Relaxed structures from a DFT study of these cases:
- HfI4 adsorbed on a full inhibitor layer of acetic acid (bound by AcOH → C2H3O2* + ½ H2; 7.6 per nm²) on bare Ru(0001)
- the reaction HfI4 → HfI3* + I* at a full inhibitor layer of acetic acid (bound by AcOH → C2H3O2* + ½ H2; 7.6 per nm²) on bare Ru(0001)
- the reaction [C2H3O2]* + HfI4 → I* + [C2H3O2]HfI3* at a full inhibitor layer of acetic acid (bound by AcOH → C2H3O2* + ½ H2; 7.6 per nm²) on bare Ru(0001)
- HfI4 adsorbed on a full inhibitor layer of acetic acid (bound by AcOH → C2H3O2* + ½ H2; 7.6 per nm²), less one molecule per cell, on bare Ru(0001)
- the reaction HfI4 → HfI3* + I* at a full inhibitor layer of acetic acid (bound by AcOH → C2H3O2* + ½ H2; 7.6 per nm²), less one molecule per cell, on bare Ru(0001)
- the reaction [C2H3O2]* + HfI4 → I* + [C2H3O2]HfI3* at a full inhibitor layer of acetic acid (bound by AcOH → C2H3O2* + ½ H2; 7.6 per nm²), less one molecule per cell, on bare Ru(0001)

They can include metastable forms and reference structures, such as a clean host or a free molecule. Learned potentials proposed many of the starting structures, and made any amorphous part.

A slab (C24H36HfI4O24Ru100), relaxed in r2SCAN+rVV10 with the first 50 atoms held:
189
Lattice="13.485 0 0 -6.7425 11.6784 0 0 0 30" pbc="T T F"
Ru 0 1.557 6
Ru 2.697 1.557 6
Ru 5.394 1.557 6
Ru 8.091 1.557 6
Ru 10.788 1.557 6
Ru -1.349 3.893 6
Ru 1.348 3.893 6
Ru 4.045 3.893 6
Ru 6.742 3.893 6
Ru 9.439 3.893 6
Ru -2.697 6.229 6
Ru 0 6.229 6
Ru 2.697 6.229 6
Ru 5.394 6.229 6
Ru 8.091 6.229 6
Ru -4.046 8.564 6
Ru -1.349 8.564 6
Ru 1.348 8.564 6
Ru 4.045 8.564 6
Ru 6.742 8.564 6
Ru -5.394 10.9 6
Ru -2.697 10.9 6
Ru 0 10.9 6
Ru 2.697 10.9 6
Ru 5.394 10.9 6
Ru 1.348 0.779 8.126
Ru 4.045 0.779 8.126
Ru 6.742 0.779 8.126
Ru 9.439 0.779 8.126
Ru 12.136 0.779 8.126
Ru 0 3.114 8.126
Ru 2.697 3.114 8.126
Ru 5.394 3.114 8.126
Ru 8.091 3.114 8.126
Ru 10.788 3.114 8.126
Ru -1.349 5.45 8.126
Ru 1.348 5.45 8.126
Ru 4.045 5.45 8.126
Ru 6.742 5.45 8.126
Ru 9.439 5.45 8.126
Ru -2.697 7.786 8.126
Ru 0 7.786 8.126
Ru 2.697 7.786 8.126
Ru 5.394 7.786 8.126
Ru 8.091 7.786 8.126
Ru -4.046 10.121 8.126
Ru -1.349 10.121 8.126
Ru 1.348 10.121 8.126
Ru 4.045 10.121 8.126
Ru 6.742 10.121 8.126
Ru 0.003 1.562 10.248
Ru 4.05 3.888 10.247
Ru 2.688 6.224 10.241
Ru 5.389 6.223 10.248
Ru 1.35 8.567 10.249
Ru 4.045 8.569 10.243
Ru 2.701 1.552 10.254
Ru 5.4 1.555 10.259
Ru 8.09 1.557 10.256
Ru 10.793 1.561 10.26
Ru -1.348 3.892 10.257
Ru 1.351 3.896 10.253
Ru 6.747 3.894 10.261
Ru 9.442 3.888 10.267
Ru -2.704 6.229 10.25
Ru -0.004 6.23 10.25
Ru 8.091 6.222 10.254
Ru -4.045 8.558 10.253
Ru -1.35 8.567 10.255
Ru 6.748 8.566 10.251
Ru -5.403 10.895 10.258
Ru -2.696 10.898 10.258
Ru -0.004 10.899 10.259
Ru 2.696 10.904 10.256
Ru 5.399 10.907 10.251
Ru 5.392 7.782 12.235
Ru 1.353 0.751 12.284
Ru 4.074 0.792 12.296
Ru 6.776 0.751 12.3
Ru 9.484 0.796 12.304
Ru 12.142 0.779 12.291
Ru 0.038 3.113 12.294
Ru 2.68 3.119 12.287
Ru 5.395 3.09 12.295
Ru 8.098 3.123 12.302
Ru 10.823 3.14 12.31
Ru -1.37 5.446 12.283
Ru 4.038 5.445 12.27
Ru 9.399 5.442 12.308
Ru 1.335 5.481 12.292
Ru 6.683 5.472 12.308
Ru -2.693 7.796 12.294
Ru 0.022 7.774 12.284
Ru 2.732 7.801 12.276
Ru 8.082 7.785 12.283
Ru -4.064 10.144 12.297
Ru -1.366 10.096 12.303
Ru 1.337 10.134 12.294
Ru 4.046 10.103 12.281
Ru 6.726 10.076 12.305
O 1.399 0.579 14.337
O 12.012 0.754 14.338
O -1.453 5.336 14.335
O 4.104 5.454 14.317
O 0.176 7.64 14.335
O 7.952 7.851 14.334
O -2.628 7.957 14.341
O 6.957 0.569 14.357
O 9.767 0.845 14.369
O 4.227 0.939 14.363
O 5.339 2.887 14.359
O 0.265 3.101 14.356
O 2.506 3.142 14.351
O 8.132 3.305 14.353
O 11.012 3.343 14.397
O 9.142 5.315 14.37
O 6.336 5.605 14.419
O 1.293 5.697 14.357
O 2.997 7.923 14.351
O 6.657 9.686 14.39
O -1.479 9.89 14.362
O 4.02 9.911 14.354
O 1.281 10.277 14.364
O -4.165 10.356 14.38
C 10.9 0.823 14.927
C 4.846 1.878 14.932
C 1.387 3.108 14.93
C -1.939 4.347 14.943
C 8.565 4.34 14.93
C 5.193 5.481 14.944
C 0.788 6.705 14.919
C 7.276 8.725 14.934
C -2.077 8.93 14.923
C 3.55 8.898 14.93
C -4.744 11.329 14.938
C 0.787 11.286 14.938
C 10.934 0.865 16.427
C 5.019 1.784 16.422
C 1.388 3.114 16.431
C -1.877 4.417 16.441
C 8.388 4.38 16.421
C 5.079 5.347 16.438
C 0.91 6.821 16.41
C 7.168 8.562 16.425
C 3.692 8.812 16.424
C -2.121 8.927 16.421
C 0.865 11.337 16.435
C -4.743 11.4 16.436
H 7.348 4.166 16.649
H 6.459 7.757 16.62
H 2.69 0.507 16.74
H 4.938 0.749 16.744
H 5.994 2.183 16.696
H 5.221 4.297 16.685
H -0.833 4.443 16.742
H 3.936 7.793 16.715
H 0.928 7.872 16.687
H 7.669 0.691 16.771
H 11.879 1.288 16.762
H 10.092 1.439 16.808
H 0.529 2.567 16.814
H 2.308 2.684 16.815
H 1.333 4.15 16.768
H -2.347 5.346 16.768
H 8.673 5.35 16.824
H 4.079 5.632 16.759
H 1.815 6.327 16.757
H -2.966 8.335 16.768
H 8.13 8.255 16.834
H -1.202 8.473 16.797
H 4.46 9.495 16.775
H -2.184 9.946 16.801
H 1.73 10.783 16.787
H 4.111 11.525 16.808
H -5.739 11.675 16.785
H 4.251 2.373 16.927
H 8.99 3.593 16.875
H 11.127 3.564 16.908
H 0.043 6.36 16.887
H 2.741 9.064 16.894
H 6.812 9.469 16.904
H -4.425 10.463 16.881
H -0.034 10.88 16.854
H 5.84 5.919 16.964
I -3.233 6.884 19.685
I 0.717 8.794 19.784
I -2.871 11.254 19.869
Hf -1.807 8.932 20.647
I -1.82 8.818 23.308

A slab (C24H36HfI4O24Ru100), relaxed in r2SCAN+rVV10 with the first 50 atoms held:
189
Lattice="13.485 0 0 -6.7425 11.6784 0 0 0 30" pbc="T T F"
Ru 0 1.557 6
Ru 2.697 1.557 6
Ru 5.394 1.557 6
Ru 8.091 1.557 6
Ru 10.788 1.557 6
Ru -1.349 3.893 6
Ru 1.348 3.893 6
Ru 4.045 3.893 6
Ru 6.742 3.893 6
Ru 9.439 3.893 6
Ru -2.697 6.229 6
Ru 0 6.229 6
Ru 2.697 6.229 6
Ru 5.394 6.229 6
Ru 8.091 6.229 6
Ru -4.046 8.564 6
Ru -1.349 8.564 6
Ru 1.348 8.564 6
Ru 4.045 8.564 6
Ru 6.742 8.564 6
Ru -5.394 10.9 6
Ru -2.697 10.9 6
Ru 0 10.9 6
Ru 2.697 10.9 6
Ru 5.394 10.9 6
Ru 1.348 0.779 8.126
Ru 4.045 0.779 8.126
Ru 6.742 0.779 8.126
Ru 9.439 0.779 8.126
Ru 12.136 0.779 8.126
Ru 0 3.114 8.126
Ru 2.697 3.114 8.126
Ru 5.394 3.114 8.126
Ru 8.091 3.114 8.126
Ru 10.788 3.114 8.126
Ru -1.349 5.45 8.126
Ru 1.348 5.45 8.126
Ru 4.045 5.45 8.126
Ru 6.742 5.45 8.126
Ru 9.439 5.45 8.126
Ru -2.697 7.786 8.126
Ru 0 7.786 8.126
Ru 2.697 7.786 8.126
Ru 5.394 7.786 8.126
Ru 8.091 7.786 8.126
Ru -4.046 10.121 8.126
Ru -1.349 10.121 8.126
Ru 1.348 10.121 8.126
Ru 4.045 10.121 8.126
Ru 6.742 10.121 8.126
Ru 0.003 1.562 10.247
Ru 4.05 3.889 10.248
Ru -2.704 6.229 10.249
Ru -0.004 6.23 10.25
Ru 2.687 6.223 10.241
Ru 5.388 6.223 10.247
Ru 1.35 8.566 10.249
Ru 4.045 8.569 10.242
Ru 6.747 8.566 10.25
Ru 5.399 10.908 10.25
Ru 2.701 1.552 10.254
Ru 5.4 1.555 10.258
Ru 8.09 1.556 10.255
Ru 10.792 1.561 10.259
Ru -1.348 3.893 10.256
Ru 1.351 3.896 10.252
Ru 6.748 3.894 10.26
Ru 9.442 3.887 10.266
Ru 8.092 6.222 10.253
Ru -4.045 8.558 10.252
Ru -1.35 8.567 10.254
Ru -5.403 10.895 10.257
Ru -2.696 10.898 10.257
Ru -0.004 10.899 10.258
Ru 2.696 10.904 10.256
Ru 5.392 7.782 12.233
Ru 1.353 0.75 12.283
Ru 4.075 0.792 12.295
Ru 6.777 0.751 12.299
Ru 9.486 0.795 12.303
Ru 12.143 0.779 12.289
Ru 0.038 3.113 12.292
Ru 2.68 3.118 12.288
Ru 5.395 3.09 12.294
Ru 8.098 3.123 12.301
Ru 10.823 3.141 12.309
Ru -1.371 5.447 12.281
Ru 4.037 5.445 12.272
Ru 9.399 5.442 12.306
Ru 1.335 5.481 12.292
Ru 6.683 5.471 12.305
Ru -2.693 7.796 12.292
Ru 0.022 7.774 12.283
Ru 2.733 7.801 12.276
Ru 8.081 7.786 12.283
Ru -4.065 10.144 12.294
Ru -1.366 10.095 12.303
Ru 1.337 10.135 12.292
Ru 4.046 10.103 12.28
Ru 6.726 10.076 12.304
O 1.4 0.576 14.339
O 12.014 0.754 14.336
O -1.452 5.337 14.333
O 4.112 5.458 14.321
O 0.176 7.641 14.334
O 7.948 7.852 14.337
O -2.629 7.958 14.339
O 6.958 0.571 14.358
O 9.77 0.847 14.367
O 4.227 0.941 14.363
O 5.339 2.888 14.358
O 0.264 3.099 14.353
O 2.504 3.141 14.354
O 8.131 3.306 14.351
O 11.014 3.343 14.396
O 9.143 5.315 14.368
O 6.346 5.601 14.411
O 1.295 5.699 14.358
O 2.995 7.925 14.352
O 6.655 9.688 14.387
O -1.481 9.891 14.363
O 4.019 9.912 14.353
O 1.28 10.279 14.362
O -4.165 10.353 14.375
C 10.903 0.823 14.926
C 4.844 1.881 14.932
C 1.384 3.104 14.93
C -1.933 4.345 14.942
C 8.561 4.342 14.928
C 5.205 5.485 14.943
C 0.788 6.706 14.919
C 7.27 8.725 14.934
C -2.082 8.932 14.923
C 3.541 8.904 14.931
C -4.741 11.325 14.937
C 0.784 11.286 14.938
C 10.938 0.863 16.426
C 5.01 1.793 16.423
C 1.379 3.1 16.431
C -1.863 4.412 16.439
C 8.383 4.387 16.418
C 5.103 5.365 16.438
C 0.907 6.825 16.409
C 7.145 8.562 16.424
C 3.66 8.837 16.428
C -2.135 8.928 16.421
C 0.866 11.325 16.435
C -4.726 11.393 16.435
H 6.382 7.808 16.615
H 2.736 0.475 16.733
H 4.956 0.756 16.747
H 5.971 2.219 16.704
H 7.372 4.069 16.659
H 5.168 4.307 16.687
H -0.822 4.52 16.734
H 3.811 7.808 16.748
H 0.982 7.876 16.678
H 1.034 0.018 16.797
H 7.467 0.658 16.804
H 11.887 1.275 16.762
H 10.1 1.445 16.807
H 0.489 2.602 16.807
H 2.269 2.614 16.817
H 1.383 4.135 16.777
H -2.401 5.3 16.775
H 8.57 5.389 16.801
H 4.132 5.723 16.774
H 1.779 6.283 16.771
H 8.083 8.194 16.839
H -3.035 8.416 16.756
H -1.27 8.381 16.801
H 4.479 9.462 16.772
H -2.106 9.945 16.809
H 1.834 10.954 16.76
H 4.107 11.524 16.808
H 4.224 2.362 16.923
H 11.211 3.523 16.906
H 9.069 3.68 16.886
H 0.011 6.421 16.884
H 2.731 9.186 16.88
H 6.844 9.489 16.904
H -4.43 10.445 16.874
H 0.094 10.674 16.852
H 5.912 5.88 16.95
I -3.352 6.871 19.641
I 0.626 8.716 19.818
I -2.92 11.231 19.895
Hf -1.906 8.88 20.649
I -1.959 8.723 23.306

A slab (C24H36HfI4O24Ru100), relaxed in r2SCAN+rVV10 with the first 50 atoms held:
189
Lattice="13.485 0 0 -6.7425 11.6784 0 0 0 30" pbc="T T F"
Ru 0 1.557 6
Ru 2.697 1.557 6
Ru 5.394 1.557 6
Ru 8.091 1.557 6
Ru 10.788 1.557 6
Ru -1.349 3.893 6
Ru 1.348 3.893 6
Ru 4.045 3.893 6
Ru 6.742 3.893 6
Ru 9.439 3.893 6
Ru -2.697 6.229 6
Ru 0 6.229 6
Ru 2.697 6.229 6
Ru 5.394 6.229 6
Ru 8.091 6.229 6
Ru -4.046 8.564 6
Ru -1.349 8.564 6
Ru 1.348 8.564 6
Ru 4.045 8.564 6
Ru 6.742 8.564 6
Ru -5.394 10.9 6
Ru -2.697 10.9 6
Ru 0 10.9 6
Ru 2.697 10.9 6
Ru 5.394 10.9 6
Ru 1.348 0.779 8.126
Ru 4.045 0.779 8.126
Ru 6.742 0.779 8.126
Ru 9.439 0.779 8.126
Ru 12.136 0.779 8.126
Ru 0 3.114 8.126
Ru 2.697 3.114 8.126
Ru 5.394 3.114 8.126
Ru 8.091 3.114 8.126
Ru 10.788 3.114 8.126
Ru -1.349 5.45 8.126
Ru 1.348 5.45 8.126
Ru 4.045 5.45 8.126
Ru 6.742 5.45 8.126
Ru 9.439 5.45 8.126
Ru -2.697 7.786 8.126
Ru 0 7.786 8.126
Ru 2.697 7.786 8.126
Ru 5.394 7.786 8.126
Ru 8.091 7.786 8.126
Ru -4.046 10.121 8.126
Ru -1.349 10.121 8.126
Ru 1.348 10.121 8.126
Ru 4.045 10.121 8.126
Ru 6.742 10.121 8.126
Ru 0.004 1.561 10.235
Ru -1.354 3.89 10.248
Ru -2.687 6.23 10.231
Ru 8.084 6.225 10.223
Ru -4.038 8.569 10.232
Ru -1.344 8.569 10.247
Ru 1.355 8.561 10.247
Ru 6.735 8.568 10.238
Ru -5.399 10.901 10.243
Ru 5.39 10.9 10.241
Ru 2.702 1.565 10.26
Ru 5.405 1.562 10.27
Ru 8.09 1.561 10.288
Ru 10.782 1.559 10.253
Ru 1.354 3.898 10.26
Ru 4.049 3.892 10.28
Ru 6.746 3.884 10.274
Ru 9.431 3.869 10.257
Ru 0.004 6.228 10.255
Ru 2.704 6.215 10.271
Ru 5.383 6.218 10.264
Ru 4.049 8.556 10.254
Ru -2.699 10.902 10.25
Ru -0.006 10.909 10.259
Ru 2.694 10.907 10.258
Ru 9.429 5.465 12.231
Ru 8.111 7.777 12.235
Ru 1.352 0.748 12.277
Ru 6.768 0.75 12.331
Ru 4.065 0.793 12.293
Ru 9.494 0.783 12.326
Ru 12.139 0.778 12.258
Ru 0.01 3.11 12.271
Ru 2.652 3.124 12.324
Ru 5.389 3.095 12.321
Ru 10.79 3.138 12.295
Ru -1.379 5.437 12.281
Ru 1.328 5.479 12.311
Ru 6.769 5.467 12.282
Ru -2.687 7.8 12.277
Ru 0.016 7.777 12.281
Ru 2.719 7.793 12.29
Ru 5.428 7.788 12.295
Ru -4.078 10.135 12.284
Ru -1.382 10.099 12.295
Ru 1.326 10.132 12.273
Ru 4.023 10.093 12.29
Ru 6.718 10.098 12.272
Ru 8.084 3.111 12.373
Ru 4.067 5.449 12.35
O 1.392 0.542 14.323
O 12.07 0.745 14.282
O 4.16 0.928 14.349
O 0.12 3.064 14.305
O -1.604 5.322 14.344
O 0.07 7.638 14.328
O 2.81 7.929 14.347
O -2.639 7.967 14.335
O 6.632 9.92 14.328
O 1.195 10.205 14.312
O 6.882 0.493 14.421
O 9.833 0.76 14.4
O 5.262 2.884 14.372
O 2.358 3.099 14.416
O 10.817 3.354 14.362
O 1.14 5.675 14.384
I 8.243 6.308 14.443
O 5.634 7.92 14.375
O -1.547 9.92 14.351
O 3.862 9.904 14.363
O -4.229 10.287 14.353
O 4.302 5.488 14.455
O 8.022 3.208 14.64
C 10.984 0.712 14.919
C 4.717 1.895 14.935
C 1.21 2.994 14.934
C -2.182 4.367 14.934
C 0.538 6.637 14.934
C 3.297 8.93 14.937
C 6.202 8.902 14.931
C -2.16 8.976 14.923
C 0.59 11.115 14.943
C -4.811 11.251 14.923
C 4.378 5.462 15.676
C 7.996 3.172 15.862
H 2.372 4.907 15.956
H 8.719 1.207 16.053
O 5.501 5.679 16.314
C 11.168 0.638 16.409
C 4.724 1.897 16.427
C 1.055 2.797 16.415
C -2.329 4.474 16.42
C 0.295 6.619 16.415
C 6.442 8.835 16.403
C 3.239 8.921 16.431
C -2.343 9.039 16.408
C 0.426 10.861 16.413
C -4.869 11.274 16.419
H 0.144 9.819 16.536
H 12.055 0.042 16.609
H 0.273 2.058 16.574
O 7.641 4.199 16.608
C 3.207 5.219 16.559
H -0.781 6.659 16.565
H 7.504 8.637 16.562
C 8.372 2 16.69
H -2.686 5.471 16.682
H -3.271 8.538 16.677
H 2.204 8.832 16.749
H -2.348 10.072 16.746
H -5.858 11.594 16.737
H 2.593 0.326 16.787
H 4.593 0.896 16.83
H 11.347 1.648 16.785
H 5.647 2.328 16.798
H 3.911 2.528 16.782
H 10.455 3.738 16.798
H 3.775 8.056 16.819
H -4.635 10.306 16.846
H 10.31 0.224 16.927
H 1.975 2.481 16.893
H 0.73 3.73 16.875
H -1.362 4.325 16.9
H 0.69 5.734 16.898
H 0.734 7.501 16.88
H 5.869 8.039 16.863
H -1.531 8.517 16.911
H 3.676 9.818 16.858
H 6.207 9.779 16.889
H 1.371 11.015 16.932
H -0.327 11.508 16.851
H 2.976 6.149 17.081
H 7.515 1.696 17.289
H 3.456 4.5 17.341
H 9.129 2.301 17.415
Hf 6.622 5.306 17.92
I 8.868 6.699 18.677
I 4.914 6.938 19.475
I 6.211 3.194 19.619

A slab (C24H36HfI4O24Ru100), relaxed in r2SCAN+rVV10 with the first 50 atoms held:
189
Lattice="13.485 0 0 -6.7425 11.6784 0 0 0 30" pbc="T T F"
Ru 0 1.557 6
Ru 2.697 1.557 6
Ru 5.394 1.557 6
Ru 8.091 1.557 6
Ru 10.788 1.557 6
Ru -1.349 3.893 6
Ru 1.348 3.893 6
Ru 4.045 3.893 6
Ru 6.742 3.893 6
Ru 9.439 3.893 6
Ru -2.697 6.229 6
Ru 0 6.229 6
Ru 2.697 6.229 6
Ru 5.394 6.229 6
Ru 8.091 6.229 6
Ru -4.046 8.564 6
Ru -1.349 8.564 6
Ru 1.348 8.564 6
Ru 4.045 8.564 6
Ru 6.742 8.564 6
Ru -5.394 10.9 6
Ru -2.697 10.9 6
Ru 0 10.9 6
Ru 2.697 10.9 6
Ru 5.394 10.9 6
Ru 1.348 0.779 8.126
Ru 4.045 0.779 8.126
Ru 6.742 0.779 8.126
Ru 9.439 0.779 8.126
Ru 12.136 0.779 8.126
Ru 0 3.114 8.126
Ru 2.697 3.114 8.126
Ru 5.394 3.114 8.126
Ru 8.091 3.114 8.126
Ru 10.788 3.114 8.126
Ru -1.349 5.45 8.126
Ru 1.348 5.45 8.126
Ru 4.045 5.45 8.126
Ru 6.742 5.45 8.126
Ru 9.439 5.45 8.126
Ru -2.697 7.786 8.126
Ru 0 7.786 8.126
Ru 2.697 7.786 8.126
Ru 5.394 7.786 8.126
Ru 8.091 7.786 8.126
Ru -4.046 10.121 8.126
Ru -1.349 10.121 8.126
Ru 1.348 10.121 8.126
Ru 4.045 10.121 8.126
Ru 6.742 10.121 8.126
Ru 0.002 1.561 10.242
Ru -1.348 3.896 10.25
Ru 6.738 3.888 10.24
Ru 9.446 3.884 10.241
Ru -2.688 6.232 10.241
Ru 8.086 6.232 10.237
Ru -4.041 8.56 10.249
Ru 6.737 8.562 10.248
Ru -5.397 10.902 10.244
Ru -2.698 10.896 10.248
Ru 5.392 10.903 10.246
Ru 2.7 1.564 10.257
Ru 5.399 1.559 10.253
Ru 8.095 1.551 10.25
Ru 10.788 1.555 10.252
Ru 1.353 3.898 10.261
Ru 4.047 3.9 10.279
Ru 0.005 6.229 10.257
Ru 2.705 6.214 10.283
Ru 5.37 6.222 10.255
Ru -1.351 8.565 10.254
Ru 1.357 8.563 10.255
Ru 4.05 8.556 10.258
Ru -0.002 10.897 10.255
Ru 2.695 10.899 10.261
Ru 1.354 0.75 12.282
Ru 4.069 0.791 12.283
Ru 6.776 0.761 12.291
Ru 9.482 0.793 12.309
Ru 12.13 0.776 12.281
Ru 0.022 3.111 12.283
Ru 2.663 3.129 12.318
Ru 5.396 3.082 12.301
Ru 8.096 3.129 12.274
Ru 10.803 3.135 12.288
Ru -1.383 5.441 12.292
Ru 6.752 5.444 12.255
Ru 1.323 5.477 12.314
Ru 9.412 5.463 12.255
Ru -2.702 7.799 12.304
Ru 0.015 7.783 12.282
Ru 2.727 7.791 12.3
Ru 5.446 7.776 12.288
Ru 8.105 7.781 12.255
Ru -4.077 10.137 12.285
Ru -1.377 10.1 12.295
Ru 1.324 10.138 12.302
Ru 4.033 10.089 12.297
Ru 6.722 10.097 12.273
Ru 4.077 5.442 12.38
O 1.404 0.55 14.328
O 6.944 0.621 14.334
O 11.991 0.738 14.32
O 4.188 0.912 14.329
O 5.33 2.84 14.333
O 0.182 3.062 14.323
O 10.903 3.303 14.346
O 0.061 7.658 14.329
O 5.862 7.813 14.33
O -1.517 9.922 14.334
O 6.656 9.905 14.324
O -4.219 10.294 14.349
O 9.748 0.834 14.374
O 2.421 3.136 14.4
O -1.614 5.315 14.359
O 1.102 5.683 14.368
O 2.848 7.914 14.364
O -2.679 7.998 14.365
O 3.911 9.884 14.369
O 1.217 10.308 14.375
I 8.062 4.745 14.491
O 4.661 5.407 14.564
C 10.886 0.788 14.926
C 4.8 1.852 14.914
C 1.283 3.018 14.94
C -2.126 4.319 14.941
C 0.511 6.648 14.932
C 6.312 8.846 14.913
C 3.334 8.922 14.95
C -2.121 8.984 14.93
C -4.796 11.258 14.926
C 0.733 11.327 14.941
C 4.542 5.327 15.783
H 2.444 5.384 15.761
C 10.964 0.81 16.421
C 4.892 1.82 16.395
C 1.18 2.825 16.422
C -2.239 4.346 16.432
C 0.287 6.615 16.413
C 6.487 8.783 16.387
C 3.257 8.943 16.443
C -2.148 9.06 16.423
C -4.847 11.269 16.422
C 0.75 11.406 16.436
C 3.241 5.36 16.485
H 0.4 2.092 16.617
O 5.586 5.208 16.596
H -0.778 6.735 16.59
H 7.55 8.672 16.601
H 11.501 1.708 16.724
H 5.856 2.203 16.718
H -2.426 10.069 16.724
H -5.843 11.562 16.746
H 2.601 0.333 16.797
H 4.731 0.817 16.782
H 7.59 0.766 16.75
H 4.133 2.48 16.815
H 10.392 3.752 16.753
H -2.364 5.364 16.788
H 5.984 7.922 16.808
H -2.84 8.335 16.845
H 2.23 8.762 16.75
H -1.143 8.872 16.802
H 3.602 9.89 16.845
H -4.592 10.299 16.835
H 1.551 10.802 16.849
H -0.2 11.024 16.812
H 4.803 11.632 16.761
H 9.975 0.806 16.871
H 2.117 2.502 16.861
H 0.891 3.763 16.895
H -1.33 3.929 16.868
H 0.629 5.692 16.864
H 0.8 7.45 16.889
H 3.869 8.146 16.862
H 6.139 9.699 16.863
H 3.169 4.494 17.144
H 3.209 6.224 17.152
O 7.412 3.269 18.002
I 8.69 6.494 18.151
Hf 6.259 5.076 18.489
H 9.483 1.888 18.917
C 7.818 3.167 19.217
H 8.068 1.12 19.632
C 8.676 2.028 19.636
I 4.226 3.422 19.583
I 5.07 7.296 19.674
O 7.443 4.052 20.037
H 9.071 2.191 20.634
